Relaxed point defects in Cu2CdGeTeSe3 (Cm)

Each is one defect in a periodic cell, named by the atoms that it adds and removes. Nearby atoms may have rearranged, and its site needn't be the most stable one. Unless it was free, the lattice is the bulk crystal's, which may come from another functional.

Cd in place of one Ge atom (Cd7Cu12Ge5Se18Te6, charge -2), loosely relaxed in r2SCAN+rVV10:
48
Lattice="4.0732 -8.2592 -5.6146 4.2172 -8.2592 5.6212 -8.2904 -8.2592 -0.0066" pbc="T T T"
Se -2.129 -14.306 -4.421
Se 2.058 -10.161 -4.333
Cd 2.126 -12.442 -2.974
Cd -2.029 -16.498 -2.874
Ge -2.182 -12.4 -2.919
Ge 1.927 -8.242 -2.886
Se -4.07 -12.484 -1.419
Se 0.054 -8.287 -1.376
Te -0.18 -20.662 -1.276
Te -0.132 -12.44 -1.343
Se 4.231 -12.438 -1.339
Te -4.323 -8.282 -1.311
Te 3.957 -8.267 -1.286
Te -0.167 -4.095 -1.334
Se -0.067 -16.541 -1.211
Te 4.052 -16.517 -1.202
Cu -4.148 -10.51 -0.091
Cu 0.025 -6.303 -0.057
Cu -4.16 -6.065 -0.06
Cu 0.032 -22.861 -0.007
Cu 4.243 -18.705 0.029
Cu 4.169 -10.465 -0.002
Cu 0.027 -10.269 -0.026
Cu 0.02 -18.519 0.081
Cu -0.008 -14.553 0.062
Cu -4.136 -14.375 0.064
Cu 4.182 -14.37 0.098
Cu 0.032 -1.966 0.053
Se -2.082 -10.286 1.059
Se -2.07 -6.198 1.057
Se 2.135 -18.758 1.198
Se -2.086 -18.407 1.24
Se 2.079 -14.248 1.23
Se -6.174 -10.472 1.216
Se 2.091 -10.45 1.196
Se 2.058 -6.02 1.215
Se -2.08 -14.589 1.276
Se 6.281 -14.592 1.262
Cd -2.026 -12.301 2.641
Cd -1.995 -20.612 2.677
Ge -2.142 -16.506 2.723
Cd 2.144 -16.504 2.65
Ge 1.991 -12.336 2.714
Cd -2.192 -8.231 2.683
Cd 2.11 -8.238 2.735
Ge 2.006 -4.116 2.726
Se -3.997 -16.557 4.246
Se 0.111 -12.361 4.209

Ge in place of one Se atom (Cd6Cu12Ge7Se17Te6, charge -2), loosely relaxed in r2SCAN+rVV10:
48
Lattice="4.0732 -8.2592 -5.6146 4.2172 -8.2592 5.6212 -8.2904 -8.2592 -0.0066" pbc="T T T"
Ge -2.289 -14.028 -4.759
Se 2.024 -10.165 -4.393
Cd -1.721 -16.179 -3.295
Ge -2.23 -12.32 -3.006
Cd 2.034 -12.416 -2.938
Ge 2.025 -8.234 -2.921
Te -4.065 -16.488 -1.538
Se 0.105 -16.588 -1.352
Se 4.217 -12.476 -1.431
Se -4.061 -12.444 -1.41
Se 0.159 -8.239 -1.389
Te -0.37 -4.114 -1.377
Te -0.254 -20.621 -1.349
Te -0.219 -12.352 -1.317
Te -4.285 -8.41 -1.314
Te 4.073 -16.698 -1.236
Cu 4.266 -10.408 -0.207
Cu -0.119 -22.837 -0.115
Cu 0.078 -6.253 -0.059
Cu 0.03 -14.577 -0.048
Cu -4.064 -14.429 -0.034
Cu 4.124 -14.443 0.006
Cu 0.065 -10.191 0.025
Cu 0.009 -2.003 -0.024
Cu 0.025 -18.509 0.087
Cu -4.052 -10.572 0.054
Cu 4.061 -18.852 0.193
Cu -4.175 -6.644 0.534
Se 2.232 -10.343 1.043
Se 2.139 -5.962 1.15
Se -2.076 -18.424 1.221
Se -2.014 -14.598 1.243
Se 6.201 -14.572 1.23
Se 2.056 -14.109 1.171
Se -6.196 -10.405 1.152
Se -1.993 -10.26 1.283
Se -1.929 -6.488 1.3
Se 2.025 -18.477 1.397
Cd 2.129 -8.208 2.552
Ge 1.987 -4.03 2.623
Ge -2.135 -16.52 2.721
Cd 2.2 -16.18 2.724
Ge 1.59 -12.128 2.713
Cd 6.209 -12.351 2.792
Ge -2.049 -8.362 2.816
Cd -1.892 -12.446 2.855
Se -4.049 -16.558 4.188
Se -0.312 -12.808 4.954

Ge in place of one Te atom (Cd6Cu12Ge7Se18Te5, charge -2), relaxed in r2SCAN+rVV10:
48
Lattice="4.0732 -8.2592 -5.6146 4.2172 -8.2592 5.6212 -8.2904 -8.2592 -0.0066" pbc="T T T"
Se 2.005 -10.147 -4.359
Se -2.23 -14.529 -4.117
Ge -2.239 -12.457 -2.869
Cd 2.09 -12.357 -2.907
Ge 1.985 -8.264 -2.761
Cd -2.429 -16.857 -2.431
Se -0.098 -8.166 -1.541
Se 0.085 -16.572 -1.38
Te -0.308 -4.071 -1.385
Te -0.164 -20.709 -1.304
Te 4.052 -16.593 -1.319
Se -4.107 -12.399 -1.344
Te -0.19 -12.383 -1.267
Se 4.26 -12.444 -1.35
Te -4.332 -8.29 -1.289
Ge 3.67 -8.139 -0.987
Cu 4.644 -10.252 -0.486
Cu 0.11 -10.086 -0.143
Cu -0.07 -6.256 -0.083
Cu 4.205 -18.799 -0.029
Cu 0.114 -18.519 0.011
Cu 0.043 -14.601 -0.014
Cu -4.14 -14.366 0.027
Cu 0.014 -1.978 0.041
Cu 0.057 -22.883 0.067
Cu 4.194 -14.431 0.065
Cu -4.048 -10.455 0.067
Cu -4.274 -6.23 0.24
Se 2.452 -9.967 0.586
Se 2.028 -5.948 1.146
Se 2.138 -18.831 1.229
Se -1.952 -18.433 1.229
Se -2.046 -14.608 1.207
Se 2.085 -14.198 1.18
Se -6.169 -10.448 1.233
Se -1.932 -10.172 1.215
Se 6.257 -14.652 1.281
Se -2.071 -6.359 1.257
Cd 2.003 -16.459 2.507
Cd 2.176 -8.223 2.541
Ge 1.79 -12.063 2.556
Ge -2.145 -16.512 2.714
Cd 6.211 -12.412 2.727
Ge -2.111 -8.279 2.728
Ge 2.003 -4.127 2.683
Cd -1.922 -12.38 2.751
Se -4.031 -16.547 4.225
Se 0.112 -12.597 4.379

Ge in place of one Cu atom (Cd6Cu11Ge7Se18Te6, charge +3), loosely relaxed in r2SCAN+rVV10:
48
Lattice="4.0732 -8.2592 -5.6146 4.2172 -8.2592 5.6212 -8.2904 -8.2592 -0.0066" pbc="T T T"
Se -2.133 -14.295 -4.396
Se 2 -10.155 -4.408
Cd -2.091 -16.602 -2.918
Cd 2.061 -12.384 -2.94
Ge -2.238 -12.296 -2.852
Ge 1.943 -8.342 -2.844
Te -0.151 -20.508 -1.356
Se 0.061 -16.563 -1.394
Se -4.088 -12.437 -1.357
Se 4.198 -12.416 -1.359
Se 0.074 -8.277 -1.362
Te 3.935 -16.551 -1.28
Te -0.185 -12.421 -1.294
Te -4.311 -8.3 -1.297
Te 3.973 -8.258 -1.273
Te -0.188 -4.131 -1.285
Ge -0.037 -22.784 -0.051
Cu 4.18 -18.735 -0.01
Cu 0.059 -14.615 -0.011
Cu -4.141 -14.365 0.047
Cu 4.166 -14.373 -0.013
Cu -4.109 -10.481 -0.014
Cu 4.169 -10.46 -0.02
Cu 0.015 -10.236 0.035
Cu 0.002 -6.33 0.014
Cu -4.137 -6.124 -0.035
Cu 0.054 -18.413 0.13
Cu 0.02 -1.99 0.085
Se 2.134 -18.729 1.222
Se -2.083 -18.357 1.192
Se -2.038 -14.579 1.172
Se 2.111 -14.275 1.209
Se -6.169 -10.527 1.2
Se 2.11 -10.497 1.192
Se -2.072 -10.126 1.191
Se -2.084 -6.34 1.2
Se 2.076 -6.05 1.217
Se 6.177 -14.563 1.298
Cd -1.876 -12.355 2.597
Cd 2.032 -8.281 2.634
Cd 2.159 -16.48 2.674
Ge -2.054 -16.449 2.661
Ge 2.016 -12.377 2.702
Ge -2.142 -8.237 2.698
Ge 1.909 -4.161 2.678
Cd -1.995 -20.474 2.753
Se -4.019 -16.601 4.241
Se 0.163 -12.415 4.239

Ge in place of one Cu atom (Cd6Cu11Ge7Se18Te6, charge +1), relaxed in r2SCAN+rVV10:
48
Lattice="4.0732 -8.2592 -5.6146 4.2172 -8.2592 5.6212 -8.2904 -8.2592 -0.0066" pbc="T T T"
Se 2.041 -10.087 -4.428
Se -1.894 -14.119 -4.301
Cd 2.05 -12.338 -2.991
Cd -2.038 -16.419 -2.929
Ge 1.85 -8.251 -2.865
Ge -2.114 -12.243 -2.847
Se 0.076 -16.61 -1.352
Se -4.037 -12.379 -1.411
Se 4.18 -12.381 -1.394
Te 3.969 -16.512 -1.331
Se 0.032 -8.34 -1.315
Te -4.408 -8.232 -1.256
Te 3.951 -8.211 -1.349
Te -0.189 -20.83 -1.207
Te -0.114 -12.383 -1.237
Te -0.197 -4.157 -1.25
Cu 3.957 -14.33 -0.057
Cu 4.224 -10.399 -0.07
Cu 4.211 -18.676 -0.006
Cu 0.107 -18.578 0.036
Cu -0.009 -14.622 -0.041
Cu -4.076 -14.327 -0.027
Cu -4.119 -10.45 -0.023
Cu 0.05 -6.367 -0.007
Cu -3.989 -6.031 -0.019
Cu 0.004 -10.255 0.119
Cu 0.098 -1.973 0.083
Ge -0.034 -23.277 0.214
Se -2.008 -18.4 1.124
Se 2.145 -10.519 1.145
Se 2.126 -5.955 1.14
Se 2.165 -18.651 1.239
Se -2.051 -14.584 1.194
Se -2.092 -10.167 1.241
Se -1.994 -6.358 1.228
Se 5.913 -14.527 1.337
Se 1.993 -14.283 1.255
Se -6.135 -10.457 1.282
Cd 1.961 -8.231 2.449
Ge -2.122 -16.515 2.622
Cd -2.007 -20.496 2.749
Cd -2.003 -12.389 2.713
Ge 2.023 -12.351 2.705
Ge -2.157 -8.254 2.72
Ge 1.979 -4.148 2.731
Cd 2.099 -16.456 2.759
Se 4.168 -8.58 3.918
Se 0.162 -12.357 4.225

Ge in place of one Cu atom (Cd6Cu11Ge7Se18Te6, charge +2, atomic moments summing to 0.8 μB), loosely relaxed in r2SCAN+rVV10:
48
Lattice="4.0732 -8.2592 -5.6146 4.2172 -8.2592 5.6212 -8.2904 -8.2592 -0.0066" pbc="T T T"
Se 2.003 -10.121 -4.418
Se -1.986 -14.219 -4.313
Cd 2.058 -12.356 -2.962
Cd -2.07 -16.532 -2.91
Ge 1.908 -8.292 -2.858
Ge -2.178 -12.28 -2.836
Se 0.074 -16.558 -1.375
Se -4.057 -12.424 -1.362
Se 4.192 -12.406 -1.377
Se 0.058 -8.307 -1.351
Te -0.168 -20.597 -1.324
Te 3.955 -16.547 -1.298
Te -0.147 -12.395 -1.264
Te -4.349 -8.272 -1.282
Te 3.958 -8.259 -1.296
Te -0.188 -4.149 -1.278
Ge -0.028 -22.936 0.034
Cu 4.184 -18.731 -0.011
Cu 0.027 -14.601 -0.014
Cu -4.124 -14.369 0.028
Cu 4.074 -14.367 -0.032
Cu -4.117 -10.467 -0.014
Cu 4.177 -10.456 -0.022
Cu 0.028 -6.348 -0.01
Cu -4.062 -6.092 -0.013
Cu 0.086 -18.455 0.084
Cu 0.003 -10.236 0.062
Cu 0.027 -1.994 0.075
Se 2.145 -18.709 1.233
Se -2.044 -18.388 1.156
Se -2.048 -14.592 1.185
Se 2.057 -14.285 1.228
Se -6.174 -10.485 1.217
Se 2.107 -10.512 1.178
Se -2.084 -10.132 1.209
Se -2.025 -6.342 1.215
Se 2.088 -6.006 1.185
Se 6.035 -14.536 1.333
Ge -2.084 -16.495 2.644
Cd -1.93 -12.368 2.631
Cd 2.01 -8.259 2.559
Cd 2.135 -16.48 2.706
Ge 2.018 -12.374 2.706
Ge -2.144 -8.237 2.709
Ge 1.936 -4.137 2.688
Cd -1.986 -20.48 2.764
Se 4.235 -8.469 4.079
Se 0.157 -12.406 4.229

Ge in place of one Cd atom (Cd5Cu12Ge7Se18Te6, charge +2), loosely relaxed in r2SCAN+rVV10:
48
Lattice="4.0732 -8.2592 -5.6146 4.2172 -8.2592 5.6212 -8.2904 -8.2592 -0.0066" pbc="T T T"
Se 1.998 -10.146 -4.433
Se -2.123 -14.406 -4.33
Cd 2.076 -12.372 -2.966
Ge 1.95 -8.248 -2.958
Ge -2.051 -16.523 -2.926
Ge -2.244 -12.356 -2.857
Ge 6.089 -12.407 -2.833
Se -0.038 -16.537 -1.435
Se 4.2 -12.412 -1.362
Se 0.133 -8.303 -1.381
Te 3.873 -16.509 -1.301
Se -4.114 -12.425 -1.346
Te -0.174 -12.398 -1.314
Te -4.312 -8.257 -1.324
Te 4.076 -8.258 -1.347
Te -0.169 -4.144 -1.281
Te -0.15 -20.659 -1.249
Cu 0.068 -22.886 0.03
Cu 4.156 -18.704 -0.039
Cu -0.018 -18.448 0.028
Cu 0.014 -14.592 -0.029
Cu -4.129 -14.379 0.048
Cu 4.157 -14.356 0.039
Cu -4.15 -10.436 -0.017
Cu 4.146 -10.429 -0.007
Cu 0.024 -10.245 0.013
Cu 0.051 -6.347 -0.027
Cu -4.15 -6.101 0.037
Cu 0.049 -1.972 0.067
Se 2.083 -18.772 1.179
Se -2.085 -18.393 1.226
Se -2.044 -14.605 1.219
Se 6.25 -14.602 1.2
Se 2.075 -14.279 1.207
Se 2.083 -10.458 1.222
Se -2.066 -10.161 1.177
Se -2.036 -6.337 1.17
Se 2.072 -6.014 1.225
Se -6.172 -10.384 1.271
Ge -2.159 -8.243 2.619
Cd -2.012 -20.626 2.665
Ge -2.148 -16.496 2.719
Cd 2.182 -16.516 2.671
Cd -1.993 -12.363 2.674
Ge 2.01 -12.375 2.716
Cd 2.117 -8.247 2.721
Se -4.008 -16.56 4.24
Se 0.142 -12.416 4.241

Ge in place of one Cd atom (Cd5Cu12Ge7Se18Te6, charge +1, atomic moments summing to 0.8 μB), relaxed in r2SCAN+rVV10:
48
Lattice="4.0732 -8.2592 -5.6146 4.2172 -8.2592 5.6212 -8.2904 -8.2592 -0.0066" pbc="T T T"
Se -2.157 -14.232 -4.358
Se 1.993 -10.144 -4.413
Ge -1.992 -16.514 -3.068
Cd 2.077 -12.374 -2.957
Ge -2.235 -12.288 -2.881
Ge 1.971 -8.244 -2.93
Se -0.02 -16.541 -1.403
Se -4.093 -12.406 -1.357
Se 4.212 -12.444 -1.381
Se 0.136 -8.304 -1.369
Te 4.121 -8.268 -1.385
Te -0.168 -20.657 -1.284
Te 3.915 -16.508 -1.307
Te -0.179 -12.378 -1.31
Te -4.328 -8.263 -1.277
Te -0.176 -4.156 -1.29
Cu 0.038 -22.848 0.012
Cu 4.148 -18.692 -0.012
Cu -0.043 -18.468 0.031
Cu 0.004 -14.584 -0.034
Cu -4.103 -14.39 0.003
Cu -4.17 -10.459 0.025
Cu 4.167 -10.446 -0.045
Cu 0.016 -10.237 0.044
Cu 0.032 -6.347 -0.015
Cu -4.163 -6.077 0.046
Cu 4.15 -14.361 0.052
Cu 0.019 -1.995 0.055
Se 2.066 -18.685 1.198
Se -2.099 -18.397 1.236
Se -2.044 -14.602 1.223
Se 6.241 -14.601 1.213
Se 2.058 -14.277 1.212
Se 2.106 -10.482 1.205
Se -2.078 -10.151 1.201
Se -2.053 -6.344 1.188
Se 2.095 -6.098 1.196
Se -6.22 -10.547 1.257
Cd -2.001 -20.63 2.677
Ge -2.144 -16.494 2.733
Cd 2.171 -16.47 2.714
Cd -1.985 -12.358 2.684
Ge 2.013 -12.375 2.711
Cd 2.147 -8.287 2.713
Ge -2.164 -8.241 2.67
Ge 2.014 -4.227 2.734
Se 0.152 -12.396 4.246
Se -3.997 -16.557 4.273

Cd in place of one Cu atom (Cd13Cu23Ge12Se36Te12, charge +1), relaxed in r2SCAN+rVV10:
96
Lattice="-12.5076 0 -5.6278 -0.144 8.2592 -11.2358 -0.144 -8.2592 -11.2358" pbc="T T T"
Cd -10.617 -0.085 -25.341
Se -8.476 -0.004 -23.822
Te -4.6 -0.001 -23.789
Cu -12.714 -2.179 -22.487
Cu -8.566 -1.965 -22.461
Cu -8.579 1.956 -22.472
Se -6.502 -2.24 -21.263
Se -10.654 -1.876 -21.28
Se -10.66 1.894 -21.266
Se -6.541 2.231 -21.239
Cd -10.481 -4.13 -19.886
Ge -10.716 0.005 -19.76
Cd -6.438 -0.016 -19.801
Cd -10.571 4.123 -19.811
Ge -2.448 -0.04 -19.709
Se -8.413 -4.127 -18.244
Te -4.522 -4.123 -18.156
Se -12.582 0.01 -18.243
Te -8.69 0.003 -18.153
Se -4.313 -0.009 -18.212
Se -8.443 4.127 -18.243
Te -0.4 0.009 -18.131
Te -4.565 4.131 -18.132
Cd -12.645 -6.32 -16.878
Cu -8.413 -6.078 -16.881
Cu -8.491 -2.176 -16.869
Cu -12.643 1.951 -16.863
Cu -4.356 1.951 -16.851
Cu -8.501 2.179 -16.861
Cu -8.489 6.077 -16.87
Cu -4.366 -1.957 -16.843
Cu -12.638 -1.887 -16.788
Cu -0.221 2.174 -16.822
Cu -12.646 6.244 -16.796
Se -2.297 -2.227 -15.66
Se -6.441 1.89 -15.65
Se -10.581 2.238 -15.652
Se -6.394 -6.365 -15.638
Se -10.566 -2.232 -15.645
Se -6.442 -1.899 -15.637
Se -2.302 2.231 -15.629
Se -10.565 6.017 -15.642
Se -6.437 6.368 -15.641
Se -10.401 -6.043 -15.509
Cd -6.341 -4.132 -14.194
Ge -2.385 -4.119 -14.173
Cd -10.485 0.013 -14.193
Cd -2.208 -0.007 -14.186
Cd -6.345 4.122 -14.198
Ge -10.611 -4.082 -14.095
Ge -6.495 0.002 -14.146
Ge -10.637 4.119 -14.142
Ge -2.358 4.127 -14.134
Te -0.287 -3.942 -12.66
Se -12.49 -4.141 -12.603
Se -4.211 -4.123 -12.613
Se -8.355 0.001 -12.625
Se -12.5 4.134 -12.627
Se -4.22 4.132 -12.617
Te -8.573 -4.121 -12.517
Te -4.462 0.002 -12.545
Te -8.601 4.138 -12.546
Te -0.319 4.113 -12.541
Cu -4.373 -6.081 -11.274
Cu -12.562 -2.174 -11.254
Cu -8.414 1.958 -11.26
Cu -12.569 2.18 -11.261
Cu -4.279 -2.172 -11.247
Cu -8.399 -1.942 -11.246
Cu -4.287 2.178 -11.246
Cu -4.282 6.085 -11.248
Se -10.485 -1.909 -10.052
Se -10.505 1.89 -10.062
Se -6.351 -2.226 -10.023
Se -2.228 -1.882 -10.009
Se -2.223 1.898 -10.037
Se -6.363 2.23 -10.027
Se -2.231 6.365 -10.016
Se -2.402 -6.332 -9.895
Ge -10.52 -0.013 -8.579
Cd -6.273 0.004 -8.562
Cd -2.126 4.115 -8.571
Ge -6.434 -4.12 -8.523
Cd -2.149 -4.049 -8.483
Ge -2.276 0.022 -8.519
Ge -6.404 4.125 -8.529
Se -12.456 -0.201 -7.146
Se -4.135 -0.002 -6.998
Te -8.534 0.001 -6.915
Te -0.24 0.003 -6.92
Cu -4.217 -1.948 -5.619
Cu -4.191 1.952 -5.637
Se -2.146 -2.268 -4.439
Se -2.133 2.243 -4.422
Cd -2.143 -0.022 -3.044
Ge -6.355 -0.002 -2.905

Cu in place of one Cd atom (Cd11Cu25Ge12Se36Te12, charge -1), relaxed in r2SCAN+rVV10:
96
Lattice="-12.5076 0 -5.6278 -0.144 8.2592 -11.2358 -0.144 -8.2592 -11.2358" pbc="T T T"
Cu -10.612 -0.002 -25.407
Ge -6.726 -0.001 -25.35
Se -8.671 -0.015 -23.954
Te -12.71 0.009 -23.909
Te -4.655 0.004 -23.77
Cu -12.723 -2.108 -22.523
Cu -8.582 -1.916 -22.504
Cu -8.582 1.885 -22.517
Se -6.525 -2.228 -21.268
Se -10.66 -1.894 -21.256
Se -10.656 1.886 -21.258
Se -6.534 2.22 -21.258
Cd -10.567 -4.13 -19.799
Ge -10.708 -0.004 -19.751
Cd -6.384 -0.008 -19.785
Cd -10.568 4.12 -19.803
Ge -2.343 0.004 -19.727
Se -8.443 -4.158 -18.207
Te -4.539 -4.129 -18.164
Se -12.57 -0.017 -18.218
Se -4.239 -0.003 -18.226
Te -4.539 4.137 -18.164
Se -8.443 4.155 -18.211
Te -8.669 0.001 -18.145
Cu -8.505 -2.185 -16.852
Cu -4.354 -1.958 -16.854
Cu -12.64 1.956 -16.87
Cu -4.349 1.957 -16.865
Cu -0.218 2.103 -16.866
Cu -8.509 2.183 -16.852
Cu -12.576 -6.321 -16.806
Cu -8.566 -6.098 -16.792
Cu -12.649 -1.977 -16.834
Cu -8.549 6.096 -16.809
Cu -12.58 6.316 -16.802
Se -6.456 -6.376 -15.64
Se -10.582 -2.28 -15.631
Se -2.28 -2.231 -15.649
Se -6.436 -1.906 -15.632
Se -6.436 1.899 -15.647
Se -2.284 2.228 -15.639
Se -10.586 2.273 -15.632
Se -6.449 6.375 -15.635
Se -10.578 -6.204 -15.504
Se -10.569 6.206 -15.519
Cd -6.362 -4.153 -14.174
Cd -10.497 -0.005 -14.229
Cd -2.187 -0.006 -14.187
Cd -6.362 4.137 -14.184
Ge -10.641 4.215 -14.16
Ge -10.645 -4.214 -14.148
Ge -2.337 -4.128 -14.131
Ge -6.5 0.001 -14.149
Ge -2.338 4.133 -14.133
Se -12.499 -4.16 -12.606
Se -4.211 -4.142 -12.612
Se -8.369 -0.004 -12.632
Se -12.5 4.149 -12.616
Se -4.214 4.134 -12.616
Te -0.308 -4.152 -12.507
Te -8.62 -4.149 -12.526
Te -4.462 0.004 -12.541
Te -8.617 4.14 -12.536
Te -0.307 4.155 -12.51
Cu -12.568 -2.181 -11.261
Cu -8.427 1.95 -11.253
Cu -12.571 2.181 -11.254
Cu -4.293 -6.093 -11.209
Cu -4.281 -2.179 -11.248
Cu -8.435 -1.956 -11.246
Cu -4.287 2.179 -11.237
Cu -4.282 6.088 -11.233
Se -2.211 -6.378 -10.024
Se -6.369 -2.237 -10.032
Se -10.514 -1.895 -10.023
Se -2.229 -1.901 -10.005
Se -10.51 1.896 -10.031
Se -2.221 1.901 -10.022
Se -6.369 2.235 -10.021
Se -2.209 6.38 -10.018
Cd -2.112 -4.159 -8.561
Cd -6.291 -0.006 -8.568
Cd -2.121 4.149 -8.568
Ge -6.446 -4.134 -8.521
Ge -10.583 0.003 -8.518
Ge -2.288 0.006 -8.519
Ge -6.447 4.136 -8.519
Se -12.448 -0.002 -6.997
Se -4.153 0.004 -6.992
Te -8.542 0.006 -6.918
Te -0.239 0.004 -6.927
Cu -4.221 -1.953 -5.61
Cu -4.22 1.958 -5.61
Se -2.146 -2.232 -4.409
Se -2.146 2.233 -4.399
Cd -2.095 -0.002 -2.931
